Relaxed structures from a DFT study of interstitial O near the interface of amorphous Al2O3 on amorphous InGaZnO4

They can include metastable forms and reference structures, such as a clean host or a free molecule. Learned potentials proposed many of the starting structures, and made any amorphous part.

A periodic cell (Al104Ga40In40O317Zn40, charge +1, net moment 1 μB), relaxed in HSE06:
541
Lattice="11 11 0 -11 11 0 0 0 25.6374" pbc="T T T"
O -3.423 9.468 0.215
O 7.577 9.466 0.217
O 0.259 9.909 0.225
O 0.261 20.913 0.231
Ga -2.7 3.758 0.3
Ga -2.697 14.754 0.295
In 2.582 3.955 0.488
In 2.589 14.961 0.477
O -5.307 7.203 0.626
O 5.693 7.197 0.63
Zn 6.919 11.232 0.646
Zn -4.089 11.228 0.654
Zn -7.464 11.553 0.667
Zn 3.541 11.551 0.659
In -1.594 9.075 1.04
In -1.593 20.08 1.041
Ga -5.309 5.321 1.05
O -2.014 5.329 1.071
In -0.043 6.135 1.145
In -7.422 7.528 1.057
In 3.575 7.521 1.056
O 1.391 7.714 1.109
Ga -5.315 16.313 1.056
O -2.02 16.331 1.062
In -0.047 17.139 1.129
O 1.392 18.715 1.106
O -5.163 14.226 1.167
O 5.85 14.232 1.158
O 3.834 5.4 1.285
O 3.839 16.405 1.277
O -1.926 2.687 1.612
Zn -0.016 2.892 1.615
O -7.661 9.819 1.583
O 3.339 9.823 1.584
O -7.943 13.215 1.637
O 3.064 13.216 1.621
O -1.909 13.685 1.597
Zn 0.001 13.89 1.609
O 0.388 0.964 1.724
O 0.396 11.959 1.718
Zn -9.538 9.647 1.817
Zn 1.461 9.647 1.812
O 0.92 4.476 2.184
O 0.92 15.487 2.168
O -5.186 11.289 2.326
O 5.828 11.295 2.323
O -1.341 7.537 2.51
O -2.195 10.57 2.473
O 8.807 10.569 2.476
Ga 5.821 13.116 2.55
O -1.336 18.537 2.506
Ga -5.195 13.111 2.56
O -4.612 5.584 2.836
O -4.622 16.574 2.841
Zn -2.555 5.803 2.922
Zn -2.558 16.813 2.909
O -6.699 7.719 3.063
O 4.287 7.711 3.061
Ga -0.629 11.293 3.071
Ga 10.372 11.294 3.082
Ga -8.159 13.025 3.434
Ga 2.863 13.027 3.419
Zn -2.138 2.866 3.521
O 0.412 9.726 3.48
In -6.725 9.891 3.462
In 4.27 9.888 3.462
Zn -2.149 13.865 3.497
O 0.415 20.729 3.484
O 1.068 6.717 3.701
O 1.084 17.731 3.698
O -3.836 13.064 3.805
O 7.162 13.074 3.817
Ga -0.25 7.977 3.939
O -6.4 13.669 3.876
O 4.614 13.682 3.859
Ga 1.368 15.891 3.943
Ga -0.244 18.98 3.934
Ga 1.35 4.876 3.969
Zn -6.014 15.681 3.95
Zn 5.011 15.687 3.95
In -3.616 10.922 4.122
In 7.382 10.913 4.115
O -8.092 11.355 4.135
O 2.918 11.365 4.146
O -1.692 15.556 4.239
O -1.683 4.56 4.257
Zn 2.884 7.118 4.258
In -4.98 7.344 4.27
In 6.008 7.337 4.261
O 1.659 14.026 4.332
Zn 2.898 18.132 4.266
O 1.644 3.013 4.37
O -4.97 9.403 4.416
O 6.025 9.394 4.403
O -0.881 1.46 4.481
O -0.875 12.462 4.47
O 3.229 16.195 4.541
O 3.212 5.184 4.565
O -3.103 6.913 4.988
Zn -9.388 10.177 5.032
Zn 1.609 10.178 5.02
O -3.107 17.921 4.965
O -8.02 8.838 5.135
O 2.971 8.833 5.119
O -2.247 10.088 5.489
O 8.754 10.083 5.485
Ga -5.297 13.421 5.493
Ga 5.751 13.423 5.466
O -4.838 15.227 5.501
O 6.189 15.234 5.506
Zn 0.141 13.97 5.615
Zn 0.141 2.965 5.68
O -0.376 8.123 5.731
O -0.368 19.128 5.727
O 0.864 4.926 5.896
In -2.741 5.024 5.946
O -4.403 11.91 5.943
O 6.598 11.887 5.929
O 0.87 15.925 5.87
In -2.77 16.03 5.907
O -5.938 6.856 6.107
O 5.058 6.854 6.107
In 2.818 15.058 6.335
In 2.795 4.049 6.38
In -2.353 8.24 6.535
In -1.202 11.543 6.471
In 9.781 11.542 6.48
In -2.354 19.245 6.53
O -6.849 13.338 6.591
O 4.184 13.353 6.552
Zn 0.283 6.566 6.721
O -10.168 10.743 6.729
O 0.832 10.745 6.713
Zn 0.28 17.558 6.695
In -7.12 8.305 6.938
In 3.873 8.311 6.92
O -1.247 2.599 7.04
O -1.241 13.619 7.005
Zn -8.245 11.947 7.111
Zn 2.794 11.962 7.051
O 1.53 13.55 7.124
O 1.51 2.545 7.193
Zn -5.348 5.41 7.347
O -6.824 10.401 7.297
O 4.171 10.409 7.277
O -1.63 17.334 7.32
O -1.612 6.335 7.364
Zn -5.378 16.406 7.352
O 1.73 7.728 7.625
O 1.736 18.7 7.618
In -4.616 10.828 7.654
In 6.393 10.832 7.656
O -3.579 15.442 7.74
O -3.554 4.432 7.771
O -3.919 8.834 7.796
O 7.064 8.825 7.79
Ga 0.845 9.351 7.942
Ga 0.834 20.32 7.928
O 3.998 4.507 8.017
O 4.002 15.518 7.98
O -2.543 11.439 8.131
O 8.461 11.42 8.148
In -2.905 13.572 8.422
In 8.115 13.563 8.506
Ga 4.463 13.742 8.505
O 6.112 12.891 8.646
Ga -6.575 13.721 8.563
O -0.832 9.11 8.701
O -4.899 12.901 8.658
In 0.267 14.06 8.709
O -0.844 20.065 8.67
In 0.258 3.024 8.816
Zn -2.521 16.6 8.94
Zn -2.442 5.524 9.004
O -6.781 8.337 9.035
O 4.201 8.343 9.011
O -7.647 12.167 9.114
O 3.365 12.218 9.06
O -5.044 6.147 9.235
Ga -7.09 10.231 9.189
Ga 3.898 10.248 9.166
O 5.94 6.119 9.261
O -9.003 9.771 9.356
O 2.005 9.826 9.364
O 0.006 12.13 9.415
O -1.537 14.901 9.524
O -0.01 1.103 9.566
O -1.546 3.807 9.632
Zn 2.261 7.618 9.587
In -4.671 8.167 9.637
In 6.291 8.159 9.623
Zn 2.26 18.592 9.58
O -5.265 10.39 9.783
O 5.703 10.389 9.782
In -1.565 10.943 9.943
O 1.671 3.913 10.021
In 9.394 10.925 9.984
O 1.638 14.892 10.023
Zn 1.697 11.621 10.077
O -2.664 7.062 10.233
Ga -1.013 7.927 10.176
Zn -9.308 11.515 10.151
O -2.676 18.081 10.224
Ga -1.001 18.907 10.159
Ga 4.696 5.299 10.333
O 4.578 14.488 10.329
Ga 4.746 16.343 10.324
O 0.496 6.961 10.427
O -6.483 14.44 10.375
O 0.486 17.901 10.41
Zn -4.799 12.244 10.547
Zn 6.168 12.243 10.546
O -2.833 12.592 10.536
O 8.116 12.504 10.582
O 3.23 6.436 10.752
O 3.231 17.416 10.757
Ga 2.948 14.087 11.113
Ga 2.865 3.037 11.196
O -1.335 9.378 11.333
O -1.246 20.373 11.317
In -1.872 14.144 11.492
In 1.186 5.334 11.611
In 1.181 16.296 11.611
In -1.792 2.847 11.737
O -8.8 12.422 11.73
O 2.435 12.423 11.658
O 3.406 9.335 11.888
O -7.612 9.354 11.871
O -5.546 5.939 12.011
O 5.441 5.917 12.011
Zn -3.438 6.275 11.978
Ga -6.77 7.523 11.979
Ga 4.239 7.501 11.987
O -5.098 8.489 11.972
O 5.916 8.463 11.959
Zn -3.514 17.346 11.974
O -0.151 11.665 12.167
O -5.68 12.195 12.231
O 5.303 12.201 12.237
O -0.045 3.695 12.267
O -0.088 14.541 12.287
O -2.878 4.517 12.4
Zn -5.993 10.323 12.411
Zn 5.022 10.318 12.395
O -2.9 15.6 12.448
O 2.837 4.275 12.522
O 2.815 15.219 12.535
O -0.862 1.087 12.797
O -1.276 11.871 12.777
Ga 0.96 1.263 13.072
Ga -1.22 8.927 13.137
Ga 1.45 12.277 13.143
Ga -1.206 19.936 13.11
O -2.703 18.759 13.232
O -2.701 7.751 13.258
Ga -8.719 9.093 13.347
Zn 4.366 4.881 13.436
Ga 2.341 9.056 13.388
Zn 4.361 15.906 13.414
O 0.539 19.246 13.419
O 3.292 7.316 13.533
O 0.553 8.309 13.475
O 3.271 18.327 13.51
O 0.576 5.627 13.647
O 0.499 16.56 13.604
Ga -5.051 12.998 13.72
Ga 5.957 13.03 13.7
Ga -4.324 8.43 13.785
Ga 6.689 8.435 13.792
O 7.8 13.185 13.794
O -9.471 10.732 13.929
O -3.203 13.152 13.861
O 1.712 10.731 13.995
O -5.118 14.807 14.008
O 5.872 14.834 14.01
Al 0.069 3.999 14.056
Al -3.237 4.056 14.063
O -4.753 10.179 14.109
O 6.239 10.176 14.089
Al 0.017 14.936 14.069
Al -3.253 15.027 14.088
O 1.023 2.536 14.343
O 0.884 13.404 14.377
O 9.492 9.927 14.602
O -1.474 9.988 14.624
Al 0.618 17.931 14.624
Al 0.656 6.977 14.675
O -1.548 3.826 14.845
In 9.313 12.059 14.794
O -1.574 14.756 14.886
O -3.53 5.572 15.044
In -1.752 12.106 15.005
O -7.905 9.2 15.12
O -3.523 16.545 15.066
O -5.262 7.591 15.234
O 5.759 7.58 15.242
O 3.161 9.168 15.167
Al -7.369 7.48 15.33
O 4.148 5.663 15.368
Al 3.674 7.457 15.357
O -5.69 12.433 15.401
O 5.311 12.441 15.376
O 4.129 16.676 15.353
O -0.792 7.239 15.624
O -0.808 18.208 15.603
Al -9.06 10.417 15.674
Al -4.841 10.91 15.711
Al 6.183 10.923 15.687
O 1.957 17.725 15.699
Al -5.168 5.683 15.829
O 1.991 6.747 15.758
Al 2.034 10.384 15.763
O 3.061 14.377 15.819
Al -5.157 16.663 15.85
O 3.079 3.386 15.863
O 0.661 15.235 16.047
Al -1.164 19.951 16.049
Al 1.407 2.513 16.095
O 0.678 4.262 16.113
Al 2.456 5.027 16.112
Al -2.359 6.488 16.059
Al -1.151 8.972 16.072
Al 1.403 13.508 16.131
Al 2.456 16.03 16.085
Al -2.371 17.48 16.082
O 7.822 11.312 16.221
O -3.21 11.282 16.31
O -8.765 11.982 16.325
O 2.252 11.995 16.341
O 8.197 8.238 16.381
O -2.805 8.251 16.363
O 0.489 9.65 16.397
Al -6.406 13.742 16.446
Al 4.598 13.754 16.418
O 0.459 20.642 16.392
O -0.471 1.872 16.453
O -0.464 12.87 16.547
Al -1.169 3.575 16.663
Al -1.164 14.588 16.708
O -5.486 9.722 16.819
O 5.537 9.735 16.807
O -5.239 15.073 16.795
O 5.748 15.094 16.778
Al -4.479 8.208 16.944
Al 6.518 8.204 16.944
O -2.067 5.14 17.199
O 8.079 13.804 17.24
O -2.062 16.132 17.219
O -7.07 7.637 17.294
O 3.981 7.63 17.321
O -2.913 13.786 17.275
O -4.339 6.384 17.365
O -4.322 17.37 17.375
Al -3.712 4.316 17.62
Al -3.709 15.306 17.644
O -8.283 10.144 17.705
O 2.733 10.14 17.681
Al 7.901 12.149 17.774
O 2.527 5.198 17.88
Al -6.83 9.279 17.86
Al 4.199 9.283 17.855
Al -3.13 12.147 17.853
O 4.295 12.939 17.939
O 2.496 16.2 17.854
O -6.717 12.914 17.955
O 1.532 2.569 18.073
Al 0.979 9.57 18.116
O 1.541 13.587 18.077
Al 0.974 20.568 18.105
Al -8.381 12.035 18.16
Al 2.638 12.058 18.171
Al 2.737 6.86 18.354
Al 2.721 17.857 18.354
O -0.682 3.508 18.499
O -0.67 14.517 18.525
Al 1.147 4.296 18.642
O 1.38 7.937 18.581
O -0.806 9.09 18.58
O 6.485 11.53 18.645
O 1.368 18.931 18.579
O -0.807 20.085 18.596
Al -0.116 1.788 18.652
O -4.264 8.482 18.724
O 6.729 8.479 18.722
O -4.544 11.52 18.685
Al -0.117 12.785 18.66
Al 1.153 15.302 18.681
O -10.136 11.2 18.838
O 0.883 11.207 18.835
O -1.679 11.806 18.787
O 9.324 11.809 18.753
O 0.117 5.741 18.897
O 0.118 16.742 18.927
Al -1.543 5.042 19.212
Al -3.795 6.77 19.151
Al -1.545 16.046 19.242
Al -3.797 17.774 19.162
O -3.536 4.737 19.329
O -2.058 6.827 19.329
Al -0.306 7.426 19.286
O -2.062 17.824 19.345
Al -0.311 18.435 19.302
O -3.532 15.727 19.35
Al -5.914 12.49 19.504
Al 5.125 12.502 19.474
O -6.46 9.326 19.639
O 4.546 9.339 19.634
Al -1.528 10.288 19.674
Al 9.479 10.306 19.663
Al -4.636 9.947 19.813
Al 6.376 9.959 19.794
O -7.68 11.86 19.907
O 3.346 11.873 19.888
O 3.464 6.732 19.962
O 3.464 17.72 19.953
O 1.871 4.243 20.351
O -5.049 6.378 20.353
O 5.948 6.375 20.358
O 1.89 15.237 20.362
O 0.444 1.916 20.451
O -3.018 10.166 20.516
O 7.988 10.167 20.504
O 0.456 12.915 20.453
O -5.027 13.789 20.464
O 5.988 13.796 20.456
Al -6.153 7.751 20.744
Al 4.848 7.756 20.746
Al -10.033 11.2 20.725
Al 0.968 11.197 20.728
O 2.055 9.756 20.846
Al -4.855 15.612 20.799
Al 6.156 15.615 20.789
O -1.232 4.705 20.943
O -8.96 9.745 20.852
Al 3.752 10.454 20.95
O -5.45 11.336 20.907
O 5.57 11.346 20.879
O 0.102 7.471 21.01
Al -7.266 10.435 20.965
O -1.233 15.698 20.963
O 0.092 18.469 21.028
Al 2.946 5.468 21.067
O -0.561 10.374 21.093
Al 2.955 16.471 21.078
O -0.57 21.386 21.096
Al 1.294 2.998 21.479
O -4.801 8.773 21.456
O 6.201 8.777 21.451
Al 1.305 13.993 21.488
O 4.372 4.563 21.645
O 4.38 15.564 21.645
Al 0.057 5.775 21.81
Al 1.657 8.169 21.772
Al -4.41 12.652 21.821
Al 6.603 12.655 21.814
Al 0.057 16.773 21.827
Al 1.647 19.17 21.78
O -7.387 8.264 21.995
O 3.612 8.262 22
Al -3.416 9.613 22.144
Al 7.589 9.615 22.131
O 1.825 6.284 22.156
O -2.75 13.341 22.249
O 8.262 13.345 22.247
O 1.828 17.287 22.159
O -3.814 4.852 22.301
O -3.823 15.849 22.31
Al -2.129 4.198 22.39
Al -2.142 15.191 22.401
O -10.008 11.472 22.535
O 0.993 11.47 22.535
O 2.694 13.446 22.504
O -8.317 13.455 22.506
O 0.436 3.981 22.635
O 0.454 14.984 22.638
O -7.153 10.927 22.767
O 3.862 10.932 22.752
Al -0.399 10.239 22.877
Al -6.862 14.357 22.918
Al 4.149 14.352 22.912
Al -0.401 21.245 22.875
O -1.944 9.075 22.988
O 9.054 9.075 22.987
O -4.007 11.105 23.011
O 6.992 11.104 22.998
O -1.214 5.935 23.086
O -5.403 13.377 23.131
O 5.609 13.379 23.123
O -1.215 16.931 23.101
O 0.761 8.858 23.27
Al 2.464 11.845 23.305
Al -8.544 11.854 23.309
O 0.758 19.863 23.276
O -5.964 6.469 23.578
O 5.032 6.464 23.587
Al -6.85 7.933 23.623
Al 4.148 7.93 23.626
Al -4.423 5.767 23.698
Al 5.351 10.846 23.72
Al -5.657 10.851 23.724
Al -4.427 16.765 23.708
Al -1.716 7.46 23.754
Al -1.719 18.462 23.756
Al -2.311 12.715 23.863
Al 8.701 12.729 23.864
O -1.69 3.544 24.197
O -3.416 7.168 24.177
O -5.631 9.143 24.231
O 5.367 9.141 24.234
O -1.015 11.528 24.175
O 9.986 11.532 24.18
O -1.69 14.535 24.192
O -3.419 18.166 24.182
Al 0.095 3.931 24.325
Al 0.096 14.925 24.323
O -6.94 14.478 24.681
O 4.069 14.478 24.674
O 2.832 8.061 24.757
O 2.834 19.065 24.755
Al 1.041 8.396 25.003
O -8.869 11.536 24.965
O 2.135 11.524 24.959
Al -5.29 13.645 25.022
Al 5.718 13.645 25.014
Al 1.044 19.403 25.005
O -4.305 4.625 25.093
O -4.311 15.617 25.098
O 1.002 5.127 25.217
O -0.731 7.66 25.218
Al -4.442 8.226 25.174
Al 6.556 8.224 25.179
O -5.811 11.813 25.223
O 5.194 11.813 25.215
O -3.503 12.96 25.175
O 7.502 12.96 25.171
O 1.002 16.125 25.209
O -0.732 18.666 25.219
O 0.563 2.57 25.331
O 0.571 13.563 25.323
Al 0.425 0.745 25.494
Al 0.429 11.74 25.487
